Relaxed crystal structures

Zn3RhSe4 (P-43m), relaxed in r2SCAN:
{"group": "P-43m", "cell": {"a": 5.686}, "sites": [["Rh", "1a", 0, 0, 0], ["Zn", "3c", 0, 0.5, 0.5], ["Se", "4e", 0.2524, 0.2524, 0.2524]]}

Zn3TeSe2 (P3m1), relaxed in r2SCAN:
{"group": "P3m1", "cell": {"a": 4.117, "c": 20.137}, "sites": [["Zn", "1a", 0, 0, 0], ["Te", "1a", 0, 0, 0.1312], ["Zn", "1b", "1/3", "2/3", 0.1811], ["Te", "1b", "1/3", "2/3", 0.3113], ["Zn", "1c", "2/3", "1/3", 0.3613], ["Se", "1c", "2/3", "1/3", 0.4827], ["Zn", "1a", 0, 0, 0.5204], ["Se", "1a", 0, 0, 0.6425], ["Zn", "1b", "1/3", "2/3", 0.6802], ["Se", "1b", "1/3", "2/3", 0.8023], ["Zn", "1c", "2/3", "1/3", 0.84], ["Se", "1c", "2/3", "1/3", 0.962]]}

Zn8Te2Se5S (P3m1), relaxed in r2SCAN:
{"group": "P3m1", "cell": {"a": 4.059, "c": 26.642}, "sites": [["Zn", "1b", "1/3", "2/3", 0], ["Te", "1b", "1/3", "2/3", 0.0992], ["Zn", "1c", "2/3", "1/3", 0.1385], ["Te", "1c", "2/3", "1/3", 0.2368], ["Zn", "1b", "1/3", "2/3", 0.2761], ["Se", "1b", "1/3", "2/3", 0.3679], ["Zn", "1c", "2/3", "1/3", 0.3977], ["Se", "1c", "2/3", "1/3", 0.4901], ["Zn", "1b", "1/3", "2/3", 0.5204], ["S", "1b", "1/3", "2/3", 0.6083], ["Zn", "1c", "2/3", "1/3", 0.633], ["Se", "1c", "2/3", "1/3", 0.7255], ["Zn", "1b", "1/3", "2/3", 0.7554], ["Se", "1b", "1/3", "2/3", 0.8477], ["Zn", "1c", "2/3", "1/3", 0.8777], ["Se", "1c", "2/3", "1/3", 0.97]]}

Zn8TeSe4S3 (P3m1), relaxed in r2SCAN:
{"group": "P3m1", "cell": {"a": 3.969, "c": 26.073}, "sites": [["Zn", "1b", "1/3", "2/3", 0], ["Te", "1b", "1/3", "2/3", 0.1009], ["Zn", "1c", "2/3", "1/3", 0.1435], ["Se", "1c", "2/3", "1/3", 0.2368], ["Zn", "1b", "1/3", "2/3", 0.2695], ["S", "1b", "1/3", "2/3", 0.3592], ["Zn", "1c", "2/3", "1/3", 0.386], ["Se", "1c", "2/3", "1/3", 0.4804], ["Zn", "1b", "1/3", "2/3", 0.5131], ["S", "1b", "1/3", "2/3", 0.6028], ["Zn", "1c", "2/3", "1/3", 0.6295], ["Se", "1c", "2/3", "1/3", 0.7239], ["Zn", "1b", "1/3", "2/3", 0.7567], ["S", "1b", "1/3", "2/3", 0.8463], ["Zn", "1c", "2/3", "1/3", 0.8731], ["Se", "1c", "2/3", "1/3", 0.9675]]}

Zn7BeTeSe7 (P3m1), relaxed in r2SCAN:
{"group": "P3m1", "cell": {"a": 3.999, "c": 26.325}, "sites": [["Zn", "1b", "1/3", "2/3", 0], ["Te", "1b", "1/3", "2/3", 0.0999], ["Zn", "1c", "2/3", "1/3", 0.1414], ["Se", "1c", "2/3", "1/3", 0.2338], ["Zn", "1b", "1/3", "2/3", 0.2654], ["Se", "1b", "1/3", "2/3", 0.3586], ["Zn", "1c", "2/3", "1/3", 0.3902], ["Se", "1c", "2/3", "1/3", 0.4834], ["Zn", "1b", "1/3", "2/3", 0.5153], ["Se", "1b", "1/3", "2/3", 0.6087], ["Be", "1c", "2/3", "1/3", 0.6336], ["Se", "1c", "2/3", "1/3", 0.7186], ["Zn", "1b", "1/3", "2/3", 0.7504], ["Se", "1b", "1/3", "2/3", 0.8435], ["Zn", "1c", "2/3", "1/3", 0.8751], ["Se", "1c", "2/3", "1/3", 0.9683]]}

Zn11BeTe2Se10 (P3m1), relaxed in r2SCAN:
{"group": "P3m1", "cell": {"a": 4.027, "c": 39.731}, "sites": [["Zn", "1b", "1/3", "2/3", 0], ["Te", "1b", "1/3", "2/3", 0.0663], ["Zn", "1c", "2/3", "1/3", 0.0933], ["Te", "1c", "2/3", "1/3", 0.159], ["Zn", "1b", "1/3", "2/3", 0.186], ["Se", "1b", "1/3", "2/3", 0.2474], ["Zn", "1c", "2/3", "1/3", 0.2679], ["Se", "1c", "2/3", "1/3", 0.3297], ["Zn", "1b", "1/3", "2/3", 0.3503], ["Se", "1b", "1/3", "2/3", 0.4121], ["Zn", "1c", "2/3", "1/3", 0.4326], ["Se", "1c", "2/3", "1/3", 0.4945], ["Zn", "1b", "1/3", "2/3", 0.5152], ["Se", "1b", "1/3", "2/3", 0.5771], ["Be", "1c", "2/3", "1/3", 0.5935], ["Se", "1c", "2/3", "1/3", 0.6498], ["Zn", "1b", "1/3", "2/3", 0.6705], ["Se", "1b", "1/3", "2/3", 0.7323], ["Zn", "1c", "2/3", "1/3", 0.7528], ["Se", "1c", "2/3", "1/3", 0.8146], ["Zn", "1b", "1/3", "2/3", 0.8352], ["Se", "1b", "1/3", "2/3", 0.897], ["Zn", "1c", "2/3", "1/3", 0.9176], ["Se", "1c", "2/3", "1/3", 0.9794]]}

Zn7BeTeSe7 (R3m), relaxed in r2SCAN:
{"group": "R3m", "cell": {"a": 8.013, "c": 19.625}, "sites": [["Be", "3a", 0, 0, 0], ["Zn", "3a", 0, 0, 0.4941], ["Zn", "9b", 0.8262, 0.1738, 0.6673], ["Zn", "9b", 0.5009, 0.4991, 0.4996], ["Te", "3a", 0, 0, 0.6241], ["Se", "3a", 0, 0, 0.1183], ["Se", "9b", 0.5004, 0.4996, 0.1245], ["Se", "9b", 0.1581, 0.8419, 0.9597]]}

Zn7BeTeSe7 (P1), relaxed in r2SCAN:
{"group": "P1", "cell": {"a": 5.656, "b": 10.592, "c": 6.921, "alpha": 77.44, "beta": 65.89, "gamma": 74.57}, "sites": [["Be", "1a", 0, 0, 0], ["Zn", "1a", 0.2554, 0.1178, 0.3736], ["Zn", "1a", 0.4959, 0.2339, 0.7551], ["Zn", "1a", 0.7645, 0.3669, 0.1367], ["Zn", "1a", 0.0232, 0.5033, 0.4832], ["Zn", "1a", 0.2314, 0.6409, 0.8734], ["Zn", "1a", 0.5011, 0.7582, 0.2408], ["Zn", "1a", 0.747, 0.8802, 0.6215], ["Se", "1a", 0.1183, 0.1697, 0.0659], ["Se", "1a", 0.379, 0.3058, 0.4378], ["Te", "1a", 0.621, 0.4386, 0.8121], ["Se", "1a", 0.8711, 0.5659, 0.1846], ["Se", "1a", 0.1255, 0.6952, 0.553], ["Se", "1a", 0.3536, 0.8299, 0.9353], ["Se", "1a", 0.6533, 0.9416, 0.2913], ["Se", "1a", 0.8906, 0.0553, 0.7044]]}
